Relaxed crystal structures

Nb3As (P42/n), relaxed in r2SCAN:
{"group": "P4_2/n", "origin": 2, "cell": {"a": 10.307, "c": 5.229}, "sites": [["Nb", "8g", 0.0362, 0.5559, 0.2394], ["Nb", "8g", 0.1011, 0.2384, 0.0196], ["Nb", "8g", 0.1563, 0.6657, 0.7264], ["As", "8g", 0.0436, 0.2286, 0.521]]}
